Relaxed structures from a DFT study of In on Al's site near the interface of amorphous Al2O3 on amorphous InGaZnO4

They can include metastable forms and reference structures, such as a clean host or a free molecule. Learned potentials proposed many of the starting structures, and made any amorphous part.

A periodic cell (Al51Ga20In21O158Zn20, charge +1, net moment 1 μB), relaxed in r2SCAN:
270
Lattice="11 0 0 0 11 0 0 0 25.6374" pbc="T T T"
O 7.572 9.481 0.226
O 0.281 9.92 0.242
Ga 8.303 3.759 0.308
In 2.577 3.954 0.487
Zn 6.96 0.256 0.697
Zn 3.553 0.548 0.686
O 5.702 7.185 0.654
In 9.411 9.096 1.044
Ga 5.694 5.301 1.069
O 8.97 5.337 1.09
In 3.579 7.515 1.082
O 1.395 7.724 1.145
O 5.845 3.235 1.173
In 10.949 6.151 1.174
O 3.84 5.384 1.331
O 3.078 2.213 1.645
O 9.088 2.672 1.606
Zn 10.991 2.905 1.634
O 3.336 9.826 1.606
O 0.41 0.98 1.739
Zn 1.46 9.65 1.845
O 0.923 4.483 2.193
O 5.816 0.295 2.364
O 8.768 10.626 2.437
O 9.626 7.559 2.538
Ga 5.779 2.131 2.571
O 6.39 5.567 2.86
Zn 8.438 5.83 2.937
Ga 10.341 0.324 3.062
O 4.287 7.71 3.09
Ga 2.823 2.045 3.437
Zn 8.834 2.904 3.494
O 0.372 9.749 3.489
In 4.255 9.898 3.496
O 1.021 6.738 3.722
O 7.143 2.117 3.821
O 4.575 2.707 3.884
Zn 4.953 4.72 3.938
Ga 1.319 4.896 3.977
Ga 10.707 8.007 3.976
In 7.343 10.939 4.109
O 2.901 0.393 4.181
O 9.344 4.57 4.256
Zn 2.846 7.146 4.256
In 6.02 7.338 4.275
O 1.63 3.03 4.388
O 10.095 1.492 4.464
O 5.999 9.405 4.49
O 3.184 5.219 4.567
O 7.914 6.922 4.988
Zn 1.574 10.22 5.013
O 2.93 8.864 5.106
O 8.738 10.072 5.44
Ga 5.691 2.456 5.488
O 6.128 4.269 5.516
Zn 0.097 2.991 5.643
O 10.636 8.167 5.783
O 6.573 0.934 5.938
O 0.829 4.933 5.908
In 8.243 5.017 5.939
O 5.045 6.85 6.115
In 9.738 0.565 6.424
In 2.776 4.079 6.377
O 4.12 2.37 6.59
In 8.635 8.258 6.57
Zn 0.261 6.562 6.727
O 0.803 10.795 6.71
In 3.864 8.323 6.901
O 9.699 2.644 7.002
Zn 2.717 0.96 7.055
O 1.476 2.572 7.204
Zn 5.607 5.399 7.336
O 4.129 10.424 7.279
O 9.37 6.325 7.378
O 1.737 7.717 7.57
In 6.318 10.835 7.639
O 7.386 4.44 7.759
O 7.036 8.838 7.806
Ga 0.791 9.315 7.845
O 8.401 0.44 8.082
O 3.952 4.534 8.073
In 8.024 2.56 8.459
Ga 4.36 2.723 8.566
O 10.094 9.09 8.6
O 6.027 1.902 8.665
In 0.154 3.051 8.748
Zn 8.466 5.543 8.993
O 4.184 8.353 9.021
O 3.292 1.183 9.087
O 5.939 6.128 9.229
Ga 3.854 10.255 9.184
O 1.931 9.808 9.303
Zn 2.287 7.694 9.535
O 10.888 1.173 9.606
O 9.362 3.815 9.597
In 6.298 8.165 9.651
O 5.672 10.403 9.79
In 9.321 10.897 9.896
Zn 1.616 0.572 10.065
O 1.62 3.844 10.079
Ga 9.982 7.925 10.104
O 8.331 7.067 10.233
Ga 4.712 5.288 10.29
O 0.524 6.999 10.266
O 4.459 3.44 10.409
O 8.048 1.472 10.549
Zn 6.101 1.25 10.557
O 3.22 6.426 10.715
Ga 2.876 3.001 11.322
O 9.759 9.397 11.275
In 1.331 5.527 11.524
In 9.216 2.814 11.623
O 2.19 1.364 11.694
O 0.133 3.69 11.821
O 3.395 9.332 11.802
Ga 4.268 7.514 11.942
O 5.92 8.494 11.928
O 5.476 5.916 11.97
Zn 7.613 6.252 11.991
O 5.136 1.224 12.201
Zn 5.004 10.321 12.357
O 8.301 4.519 12.452
O 2.78 4.305 12.595
O 10.161 1.227 12.817
Ga 0.993 1.151 13.062
Ga 9.793 8.961 13.072
O 8.313 7.763 13.195
O 0.324 5.866 13.335
Ga 2.338 9.097 13.321
Zn 4.368 4.948 13.423
O 0.563 8.363 13.408
O 3.304 7.306 13.467
Ga 5.872 2.009 13.657
O 7.715 2.116 13.656
Ga 6.7 8.438 13.758
O 5.863 3.83 13.948
O 1.608 10.706 13.946
In 0.077 4.004 13.984
Al 7.715 3.991 14.047
O 6.232 10.187 14.046
O 1.204 2.392 14.337
Al 0.618 7.024 14.581
O 9.501 9.973 14.562
In 9.253 1.118 14.797
O 9.283 3.576 14.954
O 7.496 5.561 14.998
O 3.141 9.175 15.104
O 5.762 7.595 15.205
Al 3.667 7.465 15.311
O 5.308 1.442 15.365
O 4.166 5.677 15.357
O 1.969 6.689 15.609
O 10.201 7.22 15.586
Al 2.001 10.393 15.704
Al 6.172 10.919 15.659
Al 5.872 5.679 15.819
O 3.104 3.39 15.876
Al 9.844 8.979 16.012
Al 1.449 2.48 16.123
O 0.694 4.242 16.121
Al 2.488 5.028 16.111
Al 8.634 6.477 16.074
O 7.812 0.305 16.22
O 2.3 0.966 16.347
O 8.208 8.26 16.343
Al 4.62 2.737 16.44
O 0.481 9.635 16.378
O 10.585 1.84 16.499
Al 9.797 3.496 16.738
O 5.792 4.078 16.751
O 5.531 9.731 16.786
Al 6.542 8.223 16.928
O 8.933 5.099 17.189
O 8.083 2.75 17.323
O 6.702 6.391 17.337
O 3.954 7.625 17.287
Al 7.298 4.273 17.646
O 2.737 10.109 17.689
Al 7.901 1.088 17.81
O 2.53 5.212 17.871
Al 4.207 9.271 17.858
O 4.327 1.916 17.956
O 1.567 2.566 18.086
Al 0.984 9.553 18.103
Al 2.656 1.025 18.178
Al 2.758 6.86 18.379
O 10.329 3.48 18.531
O 1.386 7.914 18.565
O 10.213 9.072 18.604
O 6.486 0.479 18.667
Al 10.907 1.755 18.657
Al 1.167 4.288 18.658
O 6.756 8.484 18.71
O 0.903 0.187 18.842
O 9.344 0.765 18.764
O 0.121 5.721 18.896
Al 7.216 6.771 19.149
Al 9.467 5.025 19.237
O 7.474 4.728 19.34
O 8.952 6.813 19.327
Al 10.708 7.413 19.289
Al 5.133 1.478 19.5
O 4.562 9.311 19.643
Al 9.487 10.268 19.688
Al 6.389 9.936 19.816
O 3.358 0.848 19.905
O 3.472 6.724 19.983
O 5.958 6.37 20.343
O 1.884 4.237 20.363
O 0.461 1.899 20.461
O 6.005 2.777 20.466
O 7.999 10.15 20.535
Al 0.983 0.184 20.738
Al 6.16 4.605 20.795
Al 4.86 7.74 20.769
O 5.581 0.323 20.905
O 2.062 9.736 20.857
O 9.777 4.697 20.964
O 0.117 7.451 21.018
Al 3.762 10.426 20.977
Al 2.959 5.458 21.09
O 10.451 10.363 21.111
Al 1.306 2.986 21.491
O 6.218 8.75 21.475
O 4.393 4.555 21.643
Al 6.61 1.637 21.834
Al 0.071 5.766 21.838
Al 1.665 8.161 21.79
O 3.627 8.265 22.017
O 1.844 6.277 22.186
Al 7.598 9.6 22.165
O 8.272 2.33 22.262
O 7.193 4.847 22.306
Al 8.87 4.179 22.403
O 2.704 2.445 22.506
O 1.012 0.46 22.552
O 0.459 3.976 22.651
O 3.875 10.923 22.78
Al 4.155 3.354 22.923
Al 10.615 10.236 22.895
O 7.001 0.092 23.032
O 9.071 9.07 23.015
O 5.617 2.379 23.139
O 9.801 5.926 23.117
Al 2.481 0.849 23.321
O 0.772 8.849 23.289
O 5.03 6.442 23.589
Al 4.152 7.914 23.645
Al 6.583 5.759 23.708
Al 9.289 7.452 23.779
Al 5.358 10.832 23.763
Al 8.707 1.714 23.884
O 10.006 0.532 24.203
O 9.318 3.536 24.211
O 7.585 7.161 24.2
Al 0.101 3.95 24.34
O 5.367 9.123 24.261
O 4.069 3.479 24.688
O 2.836 8.048 24.777
O 2.154 0.541 24.982
Al 5.72 2.643 25.028
Al 1.052 8.395 25.024
O 6.699 4.609 25.095
O 7.508 1.954 25.193
O 0.999 5.163 25.226
O 10.274 7.664 25.245
Al 6.564 8.22 25.206
O 5.204 0.812 25.252
O 0.595 2.591 25.349
Al 0.448 0.755 25.506

A periodic cell (Al51Ga20In21O158Zn20, charge +1, net moment 1 μB), relaxed in r2SCAN:
270
Lattice="11 0 0 0 11 0 0 0 25.6374" pbc="T T T"
O 7.59 9.483 0.247
Ga 8.294 3.729 0.319
O 0.287 9.919 0.255
In 2.574 3.95 0.508
Zn 6.932 0.249 0.679
Zn 3.559 0.535 0.686
O 5.719 7.175 0.668
Ga 5.701 5.29 1.091
O 8.984 5.31 1.067
In 3.589 7.508 1.092
O 1.402 7.716 1.137
In 9.425 9.094 1.092
O 5.872 3.223 1.186
In 10.962 6.137 1.158
O 3.848 5.38 1.335
O 3.101 2.2 1.634
O 9.076 2.643 1.618
O 3.375 9.797 1.59
Zn 10.981 2.885 1.654
O 0.418 0.966 1.763
Zn 1.498 9.643 1.842
O 0.937 4.464 2.168
O 5.843 0.287 2.347
O 9.668 7.512 2.537
O 8.836 10.571 2.537
Ga 5.836 2.109 2.586
O 6.42 5.537 2.88
Zn 8.471 5.781 2.924
Ga 10.414 0.289 3.139
O 4.354 7.69 3.091
Ga 2.876 2.017 3.429
Zn 8.885 2.83 3.53
O 0.439 9.701 3.495
In 4.344 9.877 3.472
O 1.108 6.704 3.693
O 7.173 2.083 3.864
O 4.624 2.689 3.89
Zn 4.999 4.695 3.979
Ga 1.356 4.861 3.961
Ga 10.776 7.947 3.962
O 2.963 0.352 4.142
O 9.378 4.536 4.218
In 7.463 10.922 4.218
O 1.651 2.994 4.333
Zn 2.924 7.113 4.276
In 6.098 7.325 4.289
O 10.116 1.442 4.535
O 6.099 9.387 4.453
O 3.222 5.178 4.574
O 7.978 6.9 5.032
Zn 1.663 10.163 4.998
O 3.036 8.832 5.115
Ga 5.727 2.392 5.506
Zn 0.135 2.888 5.623
O 6.187 4.218 5.554
O 8.828 10.098 5.61
O 10.701 8.086 5.758
O 0.84 4.875 5.876
In 8.358 4.989 5.94
O 6.615 0.886 5.988
O 5.096 6.795 6.102
In 2.784 4.037 6.373
O 4.13 2.321 6.556
In 8.736 8.242 6.644
In 9.858 0.513 6.698
Zn 0.333 6.507 6.73
O 0.921 10.718 6.699
In 3.949 8.281 6.925
Zn 2.753 0.887 7.049
O 9.706 2.641 7.024
O 1.494 2.505 7.137
Zn 5.68 5.351 7.31
O 4.199 10.368 7.323
O 9.445 6.248 7.386
O 1.832 7.632 7.548
In 6.396 10.8 7.715
O 7.443 4.431 7.751
O 7.035 8.775 7.799
Ga 0.859 9.223 7.817
O 4.022 4.504 8.023
O 8.434 0.389 8.297
O 10.143 8.922 8.435
In 8.055 2.537 8.484
Ga 4.368 2.687 8.514
O 6.038 1.884 8.598
In 0.23 3.067 8.738
Zn 8.511 5.518 8.997
O 3.316 1.145 9.063
O 4.231 8.286 9.054
O 10.928 1.045 9.232
O 5.955 6.066 9.203
Ga 3.876 10.185 9.224
O 1.958 9.727 9.299
Zn 2.282 7.598 9.532
O 9.425 3.837 9.609
In 6.334 8.12 9.651
O 1.745 3.897 9.889
O 5.672 10.393 9.867
Zn 1.606 0.537 9.952
Ga 9.983 7.909 10.006
Ga 4.686 5.24 10.24
O 0.492 6.928 10.236
O 8.32 7.041 10.211
In 9.38 0.15 10.279
O 4.517 3.375 10.372
Zn 6.001 1.357 10.519
O 7.928 1.687 10.567
O 3.204 6.353 10.711
Ga 2.842 2.99 11.162
O 9.7 9.322 11.198
In 1.223 5.335 11.427
O 2.145 1.365 11.582
In 9.148 2.944 11.652
O 3.431 9.311 11.72
O 5.447 5.861 11.943
Ga 4.247 7.459 11.915
O 5.932 8.419 11.947
O 0.086 3.506 12.015
Zn 7.582 6.313 11.996
O 10.098 0.917 12.242
O 5.162 1.185 12.215
Zn 5.077 10.28 12.231
O 8.291 4.625 12.539
O 2.759 4.191 12.553
Ga 0.84 1.179 12.845
Ga 9.784 9.001 13.013
O 8.316 7.793 13.226
Ga 2.346 9.143 13.23
O 0.389 5.869 13.287
Zn 4.348 4.842 13.368
O 3.279 7.363 13.447
O 0.551 8.427 13.376
Ga 5.952 1.948 13.638
O 7.821 2.124 13.63
Ga 6.687 8.443 13.777
O 1.616 10.783 13.786
O 5.868 3.77 13.938
In 10.947 4.055 14.01
Al 7.676 4.03 14.088
O 6.262 10.198 14.05
O 0.476 2.062 14.421
Al 0.63 7.058 14.499
O 9.496 10.037 14.514
In 9.343 1.163 14.833
O 7.432 5.596 15.028
O 9.185 3.627 15.062
O 3.064 9.212 15.077
O 5.725 7.611 15.224
O 4.116 5.675 15.295
Al 3.607 7.492 15.275
O 5.333 1.447 15.351
O 10.194 7.244 15.511
Al 1.899 10.45 15.543
O 1.931 6.701 15.591
O 3.01 3.342 15.739
Al 6.197 10.929 15.664
Al 5.801 5.732 15.827
Al 9.816 8.999 15.944
O 0.674 4.228 16.046
Al 2.444 5.013 16.041
Al 8.645 6.492 16.021
Al 1.296 2.457 16.114
O 7.832 0.36 16.232
O 2.188 0.968 16.306
O 8.194 8.256 16.331
O 0.436 9.686 16.331
Al 4.563 2.749 16.364
O 10.479 1.876 16.691
O 5.709 4.113 16.737
Al 9.667 3.52 16.825
O 5.529 9.746 16.785
Al 6.524 8.229 16.936
O 8.894 5.174 17.225
O 3.908 7.659 17.252
O 7.993 2.829 17.411
O 6.619 6.396 17.385
Al 7.202 4.377 17.661
O 2.723 10.168 17.729
Al 7.869 1.14 17.83
O 2.482 5.217 17.814
Al 4.175 9.304 17.831
O 4.276 1.938 17.896
Al 2.615 1.045 18.142
O 1.533 2.593 18.067
Al 0.968 9.603 18.053
Al 2.712 6.875 18.323
O 1.349 7.95 18.517
O 10.303 3.549 18.572
O 10.191 9.113 18.592
O 6.444 0.508 18.652
Al 10.854 1.787 18.653
Al 1.148 4.301 18.661
O 6.75 8.51 18.714
O 0.853 0.213 18.838
O 9.281 0.82 18.83
O 0.117 5.761 18.947
Al 7.192 6.806 19.18
Al 9.435 5.07 19.268
Al 10.689 7.467 19.261
O 7.444 4.795 19.367
O 8.94 6.86 19.374
Al 5.096 1.529 19.456
O 4.542 9.342 19.631
Al 9.463 10.298 19.689
Al 6.365 9.97 19.805
O 3.329 0.915 19.883
O 3.433 6.745 19.933
O 1.881 4.24 20.347
O 5.971 2.818 20.445
O 5.92 6.41 20.368
O 0.437 1.921 20.462
O 7.974 10.162 20.535
Al 0.961 0.203 20.727
Al 6.128 4.641 20.809
Al 4.817 7.78 20.751
O 5.547 0.367 20.883
O 2.075 9.773 20.863
Al 3.76 10.509 20.941
O 9.745 4.713 20.987
Al 2.945 5.479 21.049
O 0.125 7.48 21.009
O 10.444 10.352 21.109
Al 1.306 2.992 21.488
O 6.171 8.79 21.477
O 4.361 4.584 21.646
Al 6.576 1.664 21.817
Al 1.686 8.214 21.806
Al 0.036 5.753 21.858
O 3.596 8.216 22.03
O 1.797 6.298 22.131
O 8.245 2.334 22.249
Al 7.574 9.61 22.161
O 7.168 4.862 22.316
Al 8.828 4.167 22.41
O 0.995 0.478 22.545
O 2.698 2.452 22.508
O 0.469 3.998 22.647
O 3.863 10.924 22.766
Al 4.137 3.379 22.933
Al 10.601 10.25 22.898
O 6.977 0.106 23.017
O 9.052 9.076 23.007
O 5.605 2.411 23.13
O 9.79 5.956 23.125
Al 2.468 0.852 23.321
O 0.765 8.864 23.289
O 5.014 6.426 23.623
Al 6.573 5.763 23.733
Al 4.156 7.906 23.656
Al 9.272 7.471 23.799
Al 5.343 10.826 23.753
Al 8.692 1.706 23.87
O 9.992 0.525 24.198
O 9.312 3.53 24.189
O 7.574 7.169 24.211
Al 0.097 3.933 24.339
O 5.37 9.121 24.269
O 4.06 3.485 24.698
O 2.832 8.048 24.774
O 2.149 0.536 24.981
Al 5.714 2.653 25.028
Al 1.05 8.401 25.032
O 6.694 4.597 25.102
O 5.196 0.817 25.23
O 7.502 1.951 25.183
O 1.006 5.151 25.205
Al 6.569 8.228 25.231
O 10.271 7.677 25.252
O 0.572 2.575 25.355
Al 0.445 0.747 25.526

A periodic cell (Al51Ga20In21O158Zn20, charge +2), relaxed in r2SCAN:
270
Lattice="11 0 0 0 11 0 0 0 25.6374" pbc="T T T"
O 7.575 9.478 0.234
O 0.282 9.913 0.244
Ga 8.295 3.754 0.289
In 2.58 3.956 0.497
Zn 6.947 0.245 0.707
Zn 3.548 0.546 0.692
O 5.707 7.179 0.666
Ga 5.692 5.294 1.083
O 8.97 5.325 1.092
In 3.58 7.514 1.091
O 1.396 7.72 1.149
In 9.414 9.095 1.055
O 5.845 3.235 1.18
In 10.958 6.146 1.177
O 3.84 5.384 1.342
O 9.104 2.719 1.619
Zn 0.018 2.893 1.644
O 3.343 9.82 1.611
O 0.4 0.97 1.74
O 3.077 2.211 1.652
Zn 1.466 9.646 1.847
O 0.929 4.485 2.194
O 5.823 0.302 2.378
O 8.774 10.63 2.444
O 9.634 7.548 2.539
Ga 5.792 2.137 2.584
O 6.393 5.558 2.876
Zn 8.441 5.83 2.945
Ga 10.352 0.309 3.082
O 4.297 7.701 3.099
Ga 2.835 2.045 3.448
Zn 8.856 2.89 3.519
O 0.383 9.738 3.495
In 4.267 9.894 3.502
O 1.034 6.729 3.73
O 7.154 2.127 3.834
O 4.587 2.716 3.897
Zn 4.956 4.722 3.96
Ga 1.324 4.888 3.988
Ga 10.716 7.995 3.981
In 7.355 10.938 4.12
O 2.915 0.39 4.187
O 9.362 4.575 4.24
Zn 2.857 7.139 4.265
In 6.036 7.335 4.284
O 1.625 3.026 4.375
O 10.102 1.489 4.472
O 6.015 9.397 4.485
O 3.19 5.213 4.593
O 7.931 6.914 4.999
Zn 1.59 10.214 5.018
O 2.946 8.857 5.111
O 8.757 10.077 5.448
Ga 5.695 2.448 5.503
O 6.149 4.268 5.544
Zn 0.129 2.963 5.665
O 10.641 8.15 5.787
O 6.559 0.914 5.932
O 0.835 4.926 5.923
In 8.303 5.014 5.946
O 5.059 6.842 6.125
In 9.754 0.567 6.449
In 2.779 4.091 6.418
O 4.128 2.379 6.603
In 8.647 8.267 6.58
Zn 0.278 6.558 6.743
O 0.811 10.784 6.708
In 3.873 8.317 6.912
O 9.705 2.657 7.008
Zn 2.728 0.953 7.066
O 1.486 2.552 7.19
Zn 5.654 5.396 7.322
O 4.133 10.413 7.294
O 9.385 6.321 7.391
O 1.748 7.713 7.571
In 6.325 10.832 7.648
O 7.415 4.447 7.76
O 7.032 8.831 7.8
Ga 0.793 9.31 7.847
O 8.406 0.434 8.091
O 4.01 4.544 8.082
In 8.054 2.555 8.479
O 6.05 1.897 8.648
Ga 4.378 2.713 8.572
O 10.089 9.085 8.586
In 0.197 3.068 8.781
Zn 8.487 5.538 9.007
O 4.186 8.338 9.034
O 3.303 1.172 9.094
O 5.945 6.122 9.213
Ga 3.856 10.242 9.204
O 1.931 9.788 9.308
Zn 2.272 7.678 9.541
O 10.901 1.155 9.554
O 9.379 3.828 9.613
In 6.307 8.164 9.652
O 5.679 10.396 9.798
O 1.723 3.9 9.943
In 9.328 10.91 9.915
Zn 1.615 0.55 10.06
Ga 9.972 7.928 10.093
Ga 4.668 5.274 10.226
O 0.499 6.978 10.238
O 8.319 7.068 10.228
O 4.495 3.417 10.406
Zn 6.098 1.264 10.548
O 8.048 1.488 10.547
O 3.195 6.41 10.704
Ga 2.845 3.012 11.226
O 9.747 9.389 11.268
In 1.243 5.422 11.441
O 2.17 1.383 11.67
In 9.186 2.813 11.671
O 3.405 9.334 11.771
O 0.073 3.631 11.936
O 5.444 5.89 11.936
Ga 4.251 7.495 11.918
O 5.92 8.46 11.926
Zn 7.592 6.264 11.985
O 5.15 1.203 12.194
Zn 5.028 10.303 12.334
O 8.249 4.537 12.455
O 2.764 4.284 12.554
O 10.131 1.14 12.801
Ga 0.964 1.183 13.028
Ga 9.784 8.978 13.071
O 8.313 7.762 13.199
O 0.364 5.895 13.306
Ga 2.353 9.12 13.297
Zn 4.351 4.924 13.383
O 0.568 8.401 13.404
O 3.312 7.338 13.465
Ga 5.869 2.004 13.643
O 7.716 2.13 13.647
Ga 6.698 8.43 13.76
O 5.843 3.826 13.95
O 1.621 10.736 13.915
In 0.054 4.042 13.993
O 6.237 10.18 14.042
Al 7.694 4.002 14.053
O 1.144 2.381 14.356
Al 0.639 7.047 14.558
O 9.483 9.961 14.577
In 9.253 1.108 14.788
O 9.262 3.593 14.967
O 7.481 5.566 15.009
O 3.14 9.195 15.098
O 5.759 7.596 15.214
O 4.154 5.68 15.331
Al 3.667 7.48 15.301
O 5.303 1.441 15.351
O 1.971 6.707 15.61
O 10.215 7.219 15.565
Al 1.989 10.411 15.672
Al 6.17 10.919 15.651
Al 5.854 5.691 15.82
O 3.088 3.392 15.863
Al 8.653 6.472 16.046
Al 9.846 8.97 16.018
Al 1.432 2.489 16.127
O 0.689 4.259 16.114
Al 2.492 5.041 16.096
O 7.804 0.327 16.216
O 2.284 0.971 16.345
Al 4.612 2.738 16.421
O 8.216 8.236 16.357
O 0.484 9.641 16.365
O 10.567 1.851 16.517
Al 9.758 3.495 16.746
O 5.774 4.083 16.742
O 5.541 9.732 16.787
Al 6.545 8.217 16.933
O 8.928 5.12 17.201
O 8.063 2.775 17.343
O 3.949 7.638 17.28
O 6.668 6.382 17.362
Al 7.273 4.307 17.646
O 2.742 10.125 17.698
Al 7.891 1.104 17.808
O 4.322 1.92 17.942
O 2.52 5.22 17.862
Al 4.211 9.282 17.854
O 1.561 2.572 18.083
Al 0.989 9.566 18.087
Al 2.656 1.032 18.173
Al 2.754 6.87 18.366
O 10.326 3.493 18.533
O 1.377 7.923 18.558
O 10.205 9.079 18.585
O 6.481 0.488 18.668
Al 10.898 1.76 18.65
Al 1.168 4.288 18.655
O 6.76 8.489 18.716
O 0.896 0.191 18.84
O 9.334 0.776 18.765
O 0.119 5.728 18.915
Al 9.451 5.027 19.238
Al 7.207 6.776 19.158
O 7.47 4.745 19.348
O 8.954 6.822 19.348
Al 10.703 7.429 19.27
Al 5.13 1.495 19.49
O 4.562 9.323 19.644
Al 9.483 10.275 19.68
Al 6.389 9.946 19.814
O 3.354 0.872 19.903
O 3.467 6.732 19.972
O 1.879 4.239 20.36
O 5.952 6.381 20.359
O 0.455 1.9 20.459
O 5.996 2.791 20.465
O 7.999 10.158 20.537
Al 0.984 0.184 20.733
Al 6.154 4.614 20.802
Al 4.853 7.754 20.768
O 5.577 0.337 20.904
O 2.079 9.746 20.861
O 9.765 4.698 20.967
O 0.131 7.447 21.007
Al 3.772 10.459 20.968
Al 2.96 5.46 21.074
O 10.46 10.341 21.1
Al 1.307 2.982 21.491
O 6.207 8.766 21.481
O 4.384 4.563 21.65
Al 6.6 1.647 21.832
Al 0.061 5.747 21.849
Al 1.688 8.181 21.799
O 3.62 8.239 22.029
O 1.827 6.281 22.162
Al 7.595 9.606 22.166
O 8.264 2.328 22.259
O 7.186 4.847 22.312
Al 8.855 4.164 22.407
O 1.007 0.46 22.548
O 2.701 2.444 22.509
O 0.457 3.979 22.648
O 3.876 10.922 22.78
Al 4.149 3.357 22.93
Al 10.613 10.235 22.891
O 7.004 0.101 23.038
O 9.07 9.068 23.011
O 5.615 2.383 23.144
O 9.793 5.936 23.11
Al 2.477 0.845 23.322
O 0.771 8.846 23.286
O 5.026 6.435 23.615
Al 6.582 5.758 23.717
Al 4.156 7.912 23.657
Al 9.283 7.456 23.785
Al 5.358 10.83 23.767
Al 8.691 1.692 23.878
O 10.001 0.522 24.198
O 9.315 3.533 24.204
O 7.583 7.16 24.208
Al 0.101 3.935 24.342
O 5.369 9.122 24.268
O 4.065 3.478 24.696
O 2.833 8.044 24.781
O 2.152 0.532 24.982
Al 5.714 2.64 25.036
Al 1.051 8.392 25.028
O 6.698 4.606 25.101
O 7.512 1.955 25.205
O 0.997 5.152 25.222
O 10.273 7.659 25.248
Al 6.565 8.218 25.217
O 5.205 0.81 25.257
O 0.588 2.577 25.349
Al 0.444 0.745 25.507
